Relaxed structures from a DFT study of an adlayer of atomic Si on Mo/Si-terminated tetragonal MoSi2(110)

They can include metastable forms and reference structures, such as a clean host or a free molecule. Learned potentials proposed many of the starting structures, and made any amorphous part.

A slab (Mo28Si73), relaxed in rev-vdW-DF2 with the first 42 atoms held:
101
Lattice="12.0174 0 0 -6.0044 10.4182 0 0 0 22.5" pbc="T T F"
Si 10.746 0.245 6
Mo 8.155 0.744 6
Si 5.564 1.243 6
Si 3.021 1.733 6
Mo 0.43 2.232 6
Si 9.857 2.732 6
Si 7.314 3.222 6
Mo 4.723 3.721 6
Si 2.132 4.22 6
Si -0.411 4.71 6
Mo -3.002 5.209 6
Si 6.424 5.708 6
Si 3.881 6.198 6
Mo 1.29 6.697 6
Si -1.301 7.197 6
Si -3.844 7.686 6
Mo 5.583 8.186 6
Si 2.992 8.685 6
Si 0.449 9.175 6
Mo -2.142 9.674 6
Si -4.733 10.173 6
Mo 0 0 8.274
Si 9.426 0.499 8.274
Si 6.884 0.989 8.274
Mo 4.293 1.488 8.274
Si 1.702 1.988 8.274
Si -0.841 2.477 8.274
Mo 8.585 2.977 8.274
Si 5.994 3.476 8.274
Si 3.451 3.966 8.274
Mo 0.86 4.465 8.274
Si -1.731 4.964 8.274
Si 7.744 5.454 8.274
Mo 5.153 5.953 8.274
Si 2.562 6.452 8.274
Si 0.019 6.942 8.274
Mo -2.572 7.441 8.274
Si 6.854 7.941 8.274
Si 4.312 8.431 8.274
Mo 1.721 8.93 8.274
Si -0.871 9.429 8.274
Si -3.413 9.919 8.274
Si 10.754 0.244 10.531
Mo 8.163 0.76 10.514
Si 5.573 1.242 10.535
Si 3.015 1.731 10.538
Mo 0.435 2.244 10.536
Si 9.856 2.73 10.536
Si 7.293 3.224 10.546
Mo 9.007 5.199 10.541
Mo 1.272 6.686 10.541
Mo 5.585 8.174 10.528
Si 2.997 8.691 10.515
Si 0.439 9.183 10.533
Mo -2.129 9.653 10.548
Si -4.714 10.157 10.522
Mo 4.711 3.743 10.563
Si 2.121 4.231 10.58
Si -0.413 4.712 10.553
Si 6.415 5.717 10.595
Si 3.881 6.207 10.559
Si -1.314 7.185 10.551
Si -3.857 7.671 10.598
Mo 0.034 0 12.713
Mo 4.289 1.482 12.719
Si 4.321 8.475 12.738
Mo 1.773 8.969 12.677
Si 9.495 0.509 12.814
Si 6.866 0.969 12.791
Si 1.735 1.978 12.812
Si -0.869 2.451 12.797
Mo 8.58 2.956 12.752
Si 6.002 3.487 12.838
Si -1.746 4.934 12.799
Si 2.556 6.491 12.796
Si -0.01 7.042 12.807
Mo -2.616 7.398 12.822
Si -3.41 9.89 12.794
Si 3.385 3.938 12.869
Mo 0.861 4.473 12.862
Si 7.7 5.42 12.861
Mo 5.132 5.991 12.895
Si -0.776 9.434 12.941
Si 6.878 7.956 12.982
Si 5.199 2.321 15.032
Si -2.098 9.118 14.977
Si 4.919 9.887 14.996
Si 2.397 10.256 14.98
Si 0.764 0.909 15.065
Si 3.226 0.942 15.065
Si 7.632 2.087 15.087
Si -0.041 3.093 15.089
Si 9.535 3.57 15.104
Si 4.374 4.516 15.051
Si -2.061 5.938 15.083
Si 0.329 6.236 15.072
Si 4.361 7.534 15.051
Si 1.993 7.949 15.082
Si 1.829 4.486 15.34
Si -3.778 7.489 15.268
Si 6.136 6.118 15.388

A slab (Mo28Si73), relaxed in rev-vdW-DF2 with the first 42 atoms held:
101
Lattice="12.0174 0 0 -6.0044 10.4182 0 0 0 22.5" pbc="T T F"
Si 10.746 0.245 6
Mo 8.155 0.744 6
Si 5.564 1.243 6
Si 3.021 1.733 6
Mo 0.43 2.232 6
Si 9.857 2.732 6
Si 7.314 3.222 6
Mo 4.723 3.721 6
Si 2.132 4.22 6
Si -0.411 4.71 6
Mo -3.002 5.209 6
Si 6.424 5.708 6
Si 3.881 6.198 6
Mo 1.29 6.697 6
Si -1.301 7.197 6
Si -3.844 7.686 6
Mo 5.583 8.186 6
Si 2.992 8.685 6
Si 0.449 9.175 6
Mo -2.142 9.674 6
Si -4.733 10.173 6
Mo 0 0 8.274
Si 9.426 0.499 8.274
Si 6.884 0.989 8.274
Mo 4.293 1.488 8.274
Si 1.702 1.988 8.274
Si -0.841 2.477 8.274
Mo 8.585 2.977 8.274
Si 5.994 3.476 8.274
Si 3.451 3.966 8.274
Mo 0.86 4.465 8.274
Si -1.731 4.964 8.274
Si 7.744 5.454 8.274
Mo 5.153 5.953 8.274
Si 2.562 6.452 8.274
Si 0.019 6.942 8.274
Mo -2.572 7.441 8.274
Si 6.854 7.941 8.274
Si 4.312 8.431 8.274
Mo 1.721 8.93 8.274
Si -0.871 9.429 8.274
Si -3.413 9.919 8.274
Si 10.745 0.245 10.523
Mo 8.158 0.752 10.518
Si 3.022 1.729 10.541
Mo 0.434 2.258 10.516
Si 9.848 2.727 10.524
Si 7.282 3.219 10.549
Si -0.415 4.717 10.539
Mo 9.003 5.205 10.535
Mo 1.274 6.682 10.549
Mo 5.595 8.169 10.544
Si 3.005 8.688 10.534
Si 0.44 9.177 10.549
Mo -2.131 9.651 10.55
Si -4.705 10.175 10.519
Si 5.572 1.236 10.55
Mo 4.716 3.737 10.561
Si 2.119 4.231 10.567
Si 6.421 5.7 10.581
Si 3.895 6.204 10.587
Si -1.309 7.189 10.563
Si -3.837 7.669 10.567
Mo 0.044 0.05 12.668
Mo 4.297 1.489 12.735
Mo 8.566 2.957 12.738
Mo 1.788 8.931 12.698
Si 9.489 0.529 12.808
Si 6.865 0.936 12.813
Si 1.732 1.987 12.789
Si -0.894 2.468 12.759
Si 3.374 3.929 12.814
Mo 0.841 4.465 12.84
Si -1.754 4.907 12.75
Si 2.58 6.472 12.824
Si 0 7.022 12.816
Mo -2.623 7.388 12.846
Si 6.888 7.977 12.81
Si 4.311 8.467 12.802
Si -3.408 9.895 12.824
Si 6.009 3.479 12.885
Si 7.698 5.419 12.866
Mo 5.106 5.95 12.9
Si -0.757 9.424 12.975
Si 7.681 1.884 15.049
Si 4.217 4.32 15.045
Si -1.958 5.752 15.04
Si 6.144 7.382 15.04
Si -2.107 9.087 14.966
Si 5.144 9.562 14.96
Si 2.699 10.109 15.015
Si 0.79 0.794 15.066
Si 3.239 0.898 15.065
Si 5.245 2.221 15.097
Si -0.108 2.923 15.065
Si 9.502 3.429 15.091
Si 0.37 6.161 15.076
Si 2.014 7.88 15.076
Si 1.731 4.304 15.31
Si 4.049 6.569 15.383
Si -3.539 7.322 15.449

A slab (Mo28Si75), relaxed in rev-vdW-DF2 with the first 42 atoms held:
103
Lattice="12.0174 0 0 -6.0044 10.4182 0 0 0 22.5" pbc="T T F"
Si 10.746 0.245 6
Mo 8.155 0.744 6
Si 5.564 1.243 6
Si 3.021 1.733 6
Mo 0.43 2.232 6
Si 9.857 2.732 6
Si 7.314 3.222 6
Mo 4.723 3.721 6
Si 2.132 4.22 6
Si -0.411 4.71 6
Mo -3.002 5.209 6
Si 6.424 5.708 6
Si 3.881 6.198 6
Mo 1.29 6.697 6
Si -1.301 7.197 6
Si -3.844 7.686 6
Mo 5.583 8.186 6
Si 2.992 8.685 6
Si 0.449 9.175 6
Mo -2.142 9.674 6
Si -4.733 10.173 6
Mo 0 0 8.274
Si 9.426 0.499 8.274
Si 6.884 0.989 8.274
Mo 4.293 1.488 8.274
Si 1.702 1.988 8.274
Si -0.841 2.477 8.274
Mo 8.585 2.977 8.274
Si 5.994 3.476 8.274
Si 3.451 3.966 8.274
Mo 0.86 4.465 8.274
Si -1.731 4.964 8.274
Si 7.744 5.454 8.274
Mo 5.153 5.953 8.274
Si 2.562 6.452 8.274
Si 0.019 6.942 8.274
Mo -2.572 7.441 8.274
Si 6.854 7.941 8.274
Si 4.312 8.431 8.274
Mo 1.721 8.93 8.274
Si -0.871 9.429 8.274
Si -3.413 9.919 8.274
Si 10.736 0.25 10.518
Si 5.569 1.235 10.542
Si 3.021 1.754 10.533
Mo 0.427 2.243 10.515
Si 7.295 3.22 10.542
Mo 4.732 3.736 10.504
Mo -2.998 5.208 10.547
Si 6.422 5.7 10.548
Si -1.299 7.2 10.541
Mo 5.595 8.171 10.534
Mo -2.135 9.657 10.531
Si -4.712 10.182 10.519
Mo 8.145 0.734 10.551
Si 9.848 2.728 10.556
Si 2.156 4.221 10.595
Si -0.401 4.702 10.552
Si 3.89 6.191 10.595
Mo 1.291 6.706 10.553
Si -3.835 7.689 10.564
Si 2.99 8.675 10.561
Si 0.452 9.166 10.565
Mo 0.016 0.02 12.656
Mo 4.278 1.491 12.713
Si 1.722 2.026 12.748
Si 5.888 3.415 12.741
Si 7.752 5.542 12.745
Si 9.467 0.523 12.792
Mo 8.528 2.949 12.787
Mo 0.816 4.454 12.773
Si -1.734 4.901 12.784
Mo 5.167 6.009 12.838
Si 2.6 6.401 12.85
Si -0.006 6.876 12.78
Mo -2.568 7.431 12.829
Si 6.897 7.998 12.843
Si 4.328 8.454 12.782
Si -0.852 9.492 12.796
Si -3.437 9.932 12.822
Si 6.851 0.957 12.887
Si -0.914 2.449 12.859
Mo 1.757 8.916 12.851
Si 3.365 3.952 13.268
Si 6.883 4.449 14.671
Si 0.26 8.052 14.87
Si 3.365 0.584 15.036
Si 0.978 0.793 14.979
Si 5.275 9.65 15.027
Si 5 2.326 15.132
Si 0.288 3.032 15.059
Si 9.692 3.135 15.137
Si 0.468 5.604 15.126
Si 6.071 7.405 15.123
Si -1.979 8.784 15.078
Si 2.867 10.204 15.073
Si 7.641 1.92 15.182
Si -1.925 5.454 15.203
Si 2.529 7.905 15.243
Si 4.164 6.125 15.263
Si -3.533 7.084 15.303
Si 3.334 3.993 15.699
Si 1.27 4.253 16.949

A slab (Mo28Si75), relaxed in rev-vdW-DF2 with the first 42 atoms held:
103
Lattice="12.0174 0 0 -6.0044 10.4182 0 0 0 22.5" pbc="T T F"
Si 10.746 0.245 6
Mo 8.155 0.744 6
Si 5.564 1.243 6
Si 3.021 1.733 6
Mo 0.43 2.232 6
Si 9.857 2.732 6
Si 7.314 3.222 6
Mo 4.723 3.721 6
Si 2.132 4.22 6
Si -0.411 4.71 6
Mo -3.002 5.209 6
Si 6.424 5.708 6
Si 3.881 6.198 6
Mo 1.29 6.697 6
Si -1.301 7.197 6
Si -3.844 7.686 6
Mo 5.583 8.186 6
Si 2.992 8.685 6
Si 0.449 9.175 6
Mo -2.142 9.674 6
Si -4.733 10.173 6
Mo 0 0 8.274
Si 9.426 0.499 8.274
Si 6.884 0.989 8.274
Mo 4.293 1.488 8.274
Si 1.702 1.988 8.274
Si -0.841 2.477 8.274
Mo 8.585 2.977 8.274
Si 5.994 3.476 8.274
Si 3.451 3.966 8.274
Mo 0.86 4.465 8.274
Si -1.731 4.964 8.274
Si 7.744 5.454 8.274
Mo 5.153 5.953 8.274
Si 2.562 6.452 8.274
Si 0.019 6.942 8.274
Mo -2.572 7.441 8.274
Si 6.854 7.941 8.274
Si 4.312 8.431 8.274
Mo 1.721 8.93 8.274
Si -0.871 9.429 8.274
Si -3.413 9.919 8.274
Si 10.744 0.245 10.544
Mo 8.153 0.747 10.536
Si 5.573 1.234 10.541
Mo 0.429 2.222 10.516
Si 9.846 2.745 10.527
Si 2.13 4.213 10.536
Si -0.421 4.719 10.515
Mo -3.004 5.217 10.534
Mo 1.287 6.712 10.545
Si 0.462 9.174 10.532
Si -4.735 10.169 10.524
Si 3.018 1.726 10.552
Si 7.303 3.222 10.554
Mo 4.726 3.731 10.557
Si 6.409 5.709 10.553
Si 3.874 6.2 10.574
Si -1.301 7.203 10.56
Si -3.852 7.688 10.577
Mo 5.591 8.172 10.553
Si 3.01 8.678 10.562
Mo -2.137 9.658 10.556
Si -0.879 2.5 12.736
Mo 0.828 4.434 12.689
Si 7.749 5.532 12.711
Mo 11.988 0.017 12.755
Si 9.443 0.517 12.804
Si 6.896 0.979 12.836
Mo 4.295 1.477 12.753
Si 1.711 1.985 12.842
Mo 8.579 2.991 12.794
Si 5.962 3.406 12.827
Si 3.378 3.905 12.826
Si -1.697 4.974 12.806
Si 2.541 6.414 12.836
Si 0.015 6.948 12.847
Mo -2.59 7.463 12.845
Mo 1.761 8.934 12.81
Si -0.765 9.457 12.799
Si -3.457 9.92 12.78
Mo 5.113 5.931 12.867
Si 6.842 8.014 12.91
Si 4.315 8.42 12.877
Si 7.241 4.146 14.812
Si -2.072 9.241 14.823
Si 8.661 1.483 15.041
Si 0.092 3.248 14.981
Si 6.595 6.494 14.96
Si 4.641 10.362 15.032
Si 0.757 1.005 15.07
Si 3.933 4.409 15.142
Si 1.601 4.994 15.124
Si -1.891 5.965 15.057
Si 3.044 8.578 15.113
Si 3.158 0.958 15.166
Si 5.117 2.273 15.181
Si 9.702 3.594 15.153
Si 0.259 6.914 15.287
Si 0.71 9.283 15.258
Si 4.367 6.633 15.408
Si -3.435 7.524 15.637
Si 6.788 0.988 16.48

A slab (Mo28Si75), relaxed in rev-vdW-DF2 with the first 42 atoms held:
103
Lattice="12.0174 0 0 -6.0044 10.4182 0 0 0 22.5" pbc="T T F"
Si 10.746 0.245 6
Mo 8.155 0.744 6
Si 5.564 1.243 6
Si 3.021 1.733 6
Mo 0.43 2.232 6
Si 9.857 2.732 6
Si 7.314 3.222 6
Mo 4.723 3.721 6
Si 2.132 4.22 6
Si -0.411 4.71 6
Mo -3.002 5.209 6
Si 6.424 5.708 6
Si 3.881 6.198 6
Mo 1.29 6.697 6
Si -1.301 7.197 6
Si -3.844 7.686 6
Mo 5.583 8.186 6
Si 2.992 8.685 6
Si 0.449 9.175 6
Mo -2.142 9.674 6
Si -4.733 10.173 6
Mo 0 0 8.274
Si 9.426 0.499 8.274
Si 6.884 0.989 8.274
Mo 4.293 1.488 8.274
Si 1.702 1.988 8.274
Si -0.841 2.477 8.274
Mo 8.585 2.977 8.274
Si 5.994 3.476 8.274
Si 3.451 3.966 8.274
Mo 0.86 4.465 8.274
Si -1.731 4.964 8.274
Si 7.744 5.454 8.274
Mo 5.153 5.953 8.274
Si 2.562 6.452 8.274
Si 0.019 6.942 8.274
Mo -2.572 7.441 8.274
Si 6.854 7.941 8.274
Si 4.312 8.431 8.274
Mo 1.721 8.93 8.274
Si -0.871 9.429 8.274
Si -3.413 9.919 8.274
Si 10.733 0.248 10.524
Mo 8.155 0.748 10.528
Si 5.558 1.23 10.53
Mo 0.434 2.252 10.54
Si 9.848 2.735 10.531
Si 7.296 3.23 10.543
Mo -2.998 5.211 10.542
Si 6.412 5.705 10.548
Si -1.299 7.176 10.532
Si -3.843 7.681 10.547
Mo 5.588 8.175 10.532
Si 2.993 8.694 10.543
Si 0.464 9.174 10.523
Mo -2.141 9.659 10.537
Si -4.726 10.172 10.508
Si 3.02 1.733 10.562
Mo 4.712 3.722 10.577
Si 2.124 4.223 10.613
Si -0.399 4.705 10.561
Si 3.881 6.203 10.585
Mo 1.282 6.689 10.572
Mo 0.009 0.014 12.663
Si 6.903 1.045 12.734
Si 7.745 5.543 12.719
Si -0.858 9.313 12.684
Mo 4.325 1.443 12.799
Si 1.726 1.98 12.831
Si -0.899 2.452 12.761
Mo 8.552 2.968 12.766
Si 5.934 3.394 12.806
Si -1.737 4.919 12.791
Mo 5.159 6.013 12.84
Si 0.016 6.965 12.811
Mo -2.595 7.432 12.832
Si 6.875 7.989 12.83
Si 4.302 8.463 12.762
Mo 1.731 8.955 12.783
Si -3.457 9.909 12.789
Si 9.465 0.554 12.868
Mo 0.838 4.444 12.907
Si 2.614 6.452 12.891
Si 3.415 3.935 12.977
Si 6.874 4.545 14.675
Si 0.099 10.131 14.716
Si -2.222 9.065 14.879
Si 5.17 9.507 14.991
Si 0.732 0.756 15.076
Si 3.113 0.861 15.1
Si -0.183 2.862 15.078
Si 9.532 3.514 15.148
Si -1.967 5.825 15.07
Si 0.369 6.198 15.102
Si 6.059 7.319 15.074
Si 2.114 7.807 15.117
Si 2.772 10.062 15.12
Si 7.771 1.974 15.165
Si 5.205 2.062 15.287
Si 4.013 6.327 15.273
Si 3.778 4.034 15.367
Si -3.597 7.331 15.504
Si 1.456 4.276 15.706

A slab (Mo28Si75), relaxed in rev-vdW-DF2 with the first 42 atoms held:
103
Lattice="12.0174 0 0 -6.0044 10.4182 0 0 0 22.5" pbc="T T F"
Si 10.746 0.245 6
Mo 8.155 0.744 6
Si 5.564 1.243 6
Si 3.021 1.733 6
Mo 0.43 2.232 6
Si 9.857 2.732 6
Si 7.314 3.222 6
Mo 4.723 3.721 6
Si 2.132 4.22 6
Si -0.411 4.71 6
Mo -3.002 5.209 6
Si 6.424 5.708 6
Si 3.881 6.198 6
Mo 1.29 6.697 6
Si -1.301 7.197 6
Si -3.844 7.686 6
Mo 5.583 8.186 6
Si 2.992 8.685 6
Si 0.449 9.175 6
Mo -2.142 9.674 6
Si -4.733 10.173 6
Mo 0 0 8.274
Si 9.426 0.499 8.274
Si 6.884 0.989 8.274
Mo 4.293 1.488 8.274
Si 1.702 1.988 8.274
Si -0.841 2.477 8.274
Mo 8.585 2.977 8.274
Si 5.994 3.476 8.274
Si 3.451 3.966 8.274
Mo 0.86 4.465 8.274
Si -1.731 4.964 8.274
Si 7.744 5.454 8.274
Mo 5.153 5.953 8.274
Si 2.562 6.452 8.274
Si 0.019 6.942 8.274
Mo -2.572 7.441 8.274
Si 6.854 7.941 8.274
Si 4.312 8.431 8.274
Mo 1.721 8.93 8.274
Si -0.871 9.429 8.274
Si -3.413 9.919 8.274
Mo 8.149 0.747 10.534
Si 5.576 1.238 10.537
Mo 0.426 2.212 10.53
Si 9.853 2.74 10.543
Si 7.318 3.226 10.544
Mo 4.728 3.707 10.545
Si 2.138 4.214 10.532
Si -0.416 4.713 10.532
Mo -3.003 5.227 10.539
Si 6.416 5.705 10.547
Mo 1.284 6.716 10.538
Mo 5.585 8.187 10.549
Si 3 8.683 10.546
Si 0.467 9.18 10.507
Mo -2.145 9.673 10.541
Si -4.768 10.176 10.526
Si 10.736 0.241 10.588
Si 3.012 1.733 10.571
Si 3.873 6.189 10.572
Si -1.291 7.199 10.554
Si -3.856 7.693 10.555
Mo 0.857 4.438 12.687
Si 7.752 5.576 12.722
Si -0.769 9.421 12.724
Si -3.49 9.927 12.674
Mo 4.265 1.45 12.8
Si -0.858 2.503 12.75
Mo 8.585 3.003 12.779
Si 5.982 3.356 12.766
Si 3.413 3.945 12.812
Si -1.695 5 12.835
Mo 5.132 5.942 12.783
Mo -2.577 7.496 12.808
Si 4.248 8.385 12.812
Mo 1.74 8.965 12.785
Si 9.416 0.526 12.88
Si 6.893 0.989 12.857
Si 1.735 2.007 12.934
Si 2.543 6.438 12.859
Si 0.01 6.955 12.895
Si 6.858 7.903 12.939
Mo 5.963 10.4 12.89
Si 6.909 4.484 14.657
Si -1.924 9.682 14.774
Si 0.107 3.503 15.015
Si 0.659 1.192 15.111
Si 8.557 1.814 15.116
Si 9.752 3.837 15.108
Si 4.088 4.832 15.126
Si 1.675 5.293 15.061
Si 4.775 7.087 15.106
Si 2.985 8.686 15.082
Si 10.42 0.226 15.202
Si 3.079 1.357 15.248
Si 5.115 2.543 15.168
Si -2.132 6.198 15.23
Si -3.531 8.007 15.236
Si 6.331 8.932 15.16
Si 0.65 9.381 15.203
Si 0.103 7.047 15.337
Si 6.7 1.124 16.455

A slab (Mo28Si76), relaxed in rev-vdW-DF2 with the first 42 atoms held:
104
Lattice="12.0174 0 0 -6.0044 10.4182 0 0 0 22.5" pbc="T T F"
Si 10.746 0.245 6
Mo 8.155 0.744 6
Si 5.564 1.243 6
Si 3.021 1.733 6
Mo 0.43 2.232 6
Si 9.857 2.732 6
Si 7.314 3.222 6
Mo 4.723 3.721 6
Si 2.132 4.22 6
Si -0.411 4.71 6
Mo -3.002 5.209 6
Si 6.424 5.708 6
Si 3.881 6.198 6
Mo 1.29 6.697 6
Si -1.301 7.197 6
Si -3.844 7.686 6
Mo 5.583 8.186 6
Si 2.992 8.685 6
Si 0.449 9.175 6
Mo -2.142 9.674 6
Si -4.733 10.173 6
Mo 0 0 8.274
Si 9.426 0.499 8.274
Si 6.884 0.989 8.274
Mo 4.293 1.488 8.274
Si 1.702 1.988 8.274
Si -0.841 2.477 8.274
Mo 8.585 2.977 8.274
Si 5.994 3.476 8.274
Si 3.451 3.966 8.274
Mo 0.86 4.465 8.274
Si -1.731 4.964 8.274
Si 7.744 5.454 8.274
Mo 5.153 5.953 8.274
Si 2.562 6.452 8.274
Si 0.019 6.942 8.274
Mo -2.572 7.441 8.274
Si 6.854 7.941 8.274
Si 4.312 8.431 8.274
Mo 1.721 8.93 8.274
Si -0.871 9.429 8.274
Si -3.413 9.919 8.274
Mo 8.153 0.747 10.53
Si 5.591 1.228 10.535
Si 3.028 1.726 10.548
Mo 0.427 2.214 10.546
Si 9.857 2.743 10.544
Si 2.131 4.221 10.528
Si -0.416 4.742 10.537
Mo -3.004 5.215 10.546
Mo 1.307 6.701 10.486
Si 3.006 8.677 10.543
Si 0.46 9.147 10.507
Mo -2.143 9.667 10.534
Si -4.76 10.169 10.528
Si 10.743 0.243 10.576
Si 7.314 3.221 10.554
Mo 4.728 3.726 10.559
Si 6.409 5.713 10.551
Si 3.877 6.201 10.555
Si -1.278 7.193 10.591
Si -3.849 7.689 10.569
Mo 5.587 8.182 10.557
Mo 0.835 4.476 12.685
Si 7.733 5.53 12.73
Mo 1.723 8.909 12.739
Si -0.755 9.398 12.697
Si -3.464 9.942 12.69
Si 9.399 0.494 12.808
Mo 4.32 1.442 12.752
Si 1.758 2.013 12.839
Si -0.863 2.498 12.799
Mo 8.582 2.998 12.82
Si 5.975 3.405 12.791
Si 3.385 3.901 12.811
Si -1.685 5.012 12.819
Si 2.5 6.442 12.761
Mo -2.626 7.505 12.848
Si 6.897 0.962 12.886
Mo 5.127 5.947 12.864
Si 6.839 7.962 12.933
Si 4.263 8.413 12.873
Mo 5.988 10.413 12.866
Si 0.035 6.938 13.334
Si -1.975 9.409 14.742
Si 7.248 4.072 14.829
Si 0.035 3.43 15.016
Si 0.964 1.314 15.058
Si 8.677 1.613 15.117
Si 9.697 3.791 15.138
Si 3.815 4.443 15.119
Si 1.476 5.257 15.08
Si -1.937 6.185 15.11
Si 6.509 6.316 15.093
Si 2.862 8.566 15.072
Si 4.393 10.319 15.08
Si 3.303 1.166 15.187
Si 5.245 2.417 15.169
Si 0.58 9.246 15.178
Si 4.271 6.691 15.269
Si -3.677 7.749 15.384
Si 6.523 9.51 15.44
Si 0.095 6.977 16.028
Si 6.784 0.955 16.421

A slab (Mo28Si76), relaxed in rev-vdW-DF2 with the first 42 atoms held:
104
Lattice="12.0174 0 0 -6.0044 10.4182 0 0 0 22.5" pbc="T T F"
Si 10.746 0.245 6
Mo 8.155 0.744 6
Si 5.564 1.243 6
Si 3.021 1.733 6
Mo 0.43 2.232 6
Si 9.857 2.732 6
Si 7.314 3.222 6
Mo 4.723 3.721 6
Si 2.132 4.22 6
Si -0.411 4.71 6
Mo -3.002 5.209 6
Si 6.424 5.708 6
Si 3.881 6.198 6
Mo 1.29 6.697 6
Si -1.301 7.197 6
Si -3.844 7.686 6
Mo 5.583 8.186 6
Si 2.992 8.685 6
Si 0.449 9.175 6
Mo -2.142 9.674 6
Si -4.733 10.173 6
Mo 0 0 8.274
Si 9.426 0.499 8.274
Si 6.884 0.989 8.274
Mo 4.293 1.488 8.274
Si 1.702 1.988 8.274
Si -0.841 2.477 8.274
Mo 8.585 2.977 8.274
Si 5.994 3.476 8.274
Si 3.451 3.966 8.274
Mo 0.86 4.465 8.274
Si -1.731 4.964 8.274
Si 7.744 5.454 8.274
Mo 5.153 5.953 8.274
Si 2.562 6.452 8.274
Si 0.019 6.942 8.274
Mo -2.572 7.441 8.274
Si 6.854 7.941 8.274
Si 4.312 8.431 8.274
Mo 1.721 8.93 8.274
Si -0.871 9.429 8.274
Si -3.413 9.919 8.274
Si 10.732 0.25 10.499
Si 3.026 1.731 10.544
Mo 0.431 2.26 10.535
Si 9.857 2.738 10.536
Si 7.312 3.226 10.536
Si -0.395 4.715 10.532
Mo -3.002 5.209 10.547
Si 6.408 5.703 10.532
Si -1.299 7.192 10.536
Si -3.843 7.68 10.536
Mo 5.582 8.158 10.535
Si 2.987 8.687 10.544
Si -4.719 10.168 10.499
Mo 8.151 0.749 10.555
Si 5.561 1.241 10.562
Mo 4.723 3.72 10.57
Si 2.134 4.222 10.574
Si 3.879 6.196 10.574
Mo 1.29 6.698 10.57
Si 0.453 9.177 10.562
Mo -2.138 9.669 10.555
Mo 0 0 12.62
Si -1.708 4.907 12.746
Si 7.721 5.512 12.745
Si 9.471 0.536 12.775
Si 6.872 1.013 12.837
Si 1.698 1.957 12.765
Si -0.876 2.441 12.814
Mo 8.597 2.989 12.804
Si 6.003 3.456 12.796
Si 0.01 6.962 12.797
Mo -2.585 7.428 12.806
Si 6.889 7.977 12.815
Si 4.315 8.461 12.765
Si -0.859 9.406 12.837
Si -3.458 9.882 12.775
Mo 4.312 1.485 12.863
Si 3.428 3.945 12.882
Mo 0.896 4.454 12.863
Mo 5.116 5.964 12.862
Si 2.584 6.473 12.882
Mo 1.702 8.935 12.863
Si 7.733 4.489 14.926
Si -1.725 5.924 14.931
Si 3 0.497 15.022
Si 0.727 0.857 14.985
Si 8.175 1.678 15.039
Si 0.087 3.056 15.024
Si 5.926 7.36 15.024
Si -2.162 8.743 15.038
Si 5.285 9.56 14.984
Si 3.012 9.922 15.024
Si 5.407 4.432 15.062
Si 0.601 5.987 15.062
Si 5.892 1.161 15.173
Si 0.121 9.26 15.172
Si 9.704 3.376 15.327
Si 2.089 4.229 15.326
Si 3.921 6.191 15.324
Si -3.69 7.046 15.334
Si 4.024 2.545 15.383
Si 1.988 7.873 15.38

A slab (Mo28Si76), relaxed in rev-vdW-DF2 with the first 42 atoms held:
104
Lattice="12.0174 0 0 -6.0044 10.4182 0 0 0 22.5" pbc="T T F"
Si 10.746 0.245 6
Mo 8.155 0.744 6
Si 5.564 1.243 6
Si 3.021 1.733 6
Mo 0.43 2.232 6
Si 9.857 2.732 6
Si 7.314 3.222 6
Mo 4.723 3.721 6
Si 2.132 4.22 6
Si -0.411 4.71 6
Mo -3.002 5.209 6
Si 6.424 5.708 6
Si 3.881 6.198 6
Mo 1.29 6.697 6
Si -1.301 7.197 6
Si -3.844 7.686 6
Mo 5.583 8.186 6
Si 2.992 8.685 6
Si 0.449 9.175 6
Mo -2.142 9.674 6
Si -4.733 10.173 6
Mo 0 0 8.274
Si 9.426 0.499 8.274
Si 6.884 0.989 8.274
Mo 4.293 1.488 8.274
Si 1.702 1.988 8.274
Si -0.841 2.477 8.274
Mo 8.585 2.977 8.274
Si 5.994 3.476 8.274
Si 3.451 3.966 8.274
Mo 0.86 4.465 8.274
Si -1.731 4.964 8.274
Si 7.744 5.454 8.274
Mo 5.153 5.953 8.274
Si 2.562 6.452 8.274
Si 0.019 6.942 8.274
Mo -2.572 7.441 8.274
Si 6.854 7.941 8.274
Si 4.312 8.431 8.274
Mo 1.721 8.93 8.274
Si -0.871 9.429 8.274
Si -3.413 9.919 8.274
Mo 8.171 0.742 10.505
Si 3.03 1.727 10.546
Si 2.13 4.223 10.53
Si -0.428 4.723 10.531
Mo -3.004 5.218 10.542
Mo 1.287 6.708 10.511
Si 3.008 8.678 10.541
Si 0.47 9.181 10.502
Mo -2.145 9.661 10.532
Si -4.76 10.168 10.526
Si 10.741 0.242 10.572
Si 5.604 1.235 10.564
Mo 0.43 2.214 10.55
Si 9.853 2.738 10.551
Si 7.321 3.201 10.566
Mo 4.725 3.735 10.561
Si 6.41 5.706 10.55
Si 3.876 6.203 10.566
Si -1.287 7.201 10.557
Si -3.853 7.689 10.562
Mo 5.587 8.175 10.555
Mo 0.825 4.49 12.679
Si 7.741 5.537 12.72
Mo 1.721 8.9 12.741
Si -0.74 9.468 12.681
Si -3.461 9.948 12.688
Si 9.376 0.51 12.791
Mo 4.301 1.454 12.753
Si 1.756 2.017 12.835
Si -0.86 2.491 12.809
Mo 8.587 3.003 12.835
Si 5.993 3.377 12.765
Si 3.384 3.908 12.809
Si -1.702 4.986 12.844
Si 2.513 6.443 12.802
Mo -2.601 7.506 12.841
Mo 5.131 5.945 12.87
Si 0.018 6.953 12.887
Si 6.846 7.958 12.94
Si 4.269 8.418 12.862
Mo 5.993 10.406 12.856
Si 6.893 0.939 13.339
Si -1.955 9.384 14.729
Si 7.229 4.116 14.81
Si 0.02 3.433 15.011
Si 4.428 10.28 15.043
Si 0.981 1.322 15.054
Si 5.171 2.523 15.142
Si 3.702 4.495 15.123
Si 1.365 5.34 15.091
Si -1.8 6.273 15.081
Si 6.499 6.34 15.097
Si 2.868 8.568 15.074
Si 3.322 1.132 15.206
Si 8.849 1.657 15.162
Si 9.679 3.889 15.169
Si 0.539 9.019 15.164
Si 4.269 6.701 15.295
Si -3.662 7.726 15.345
Si -5.447 9.504 15.411
Si 6.769 0.898 15.996
Si 0.092 6.92 16.405
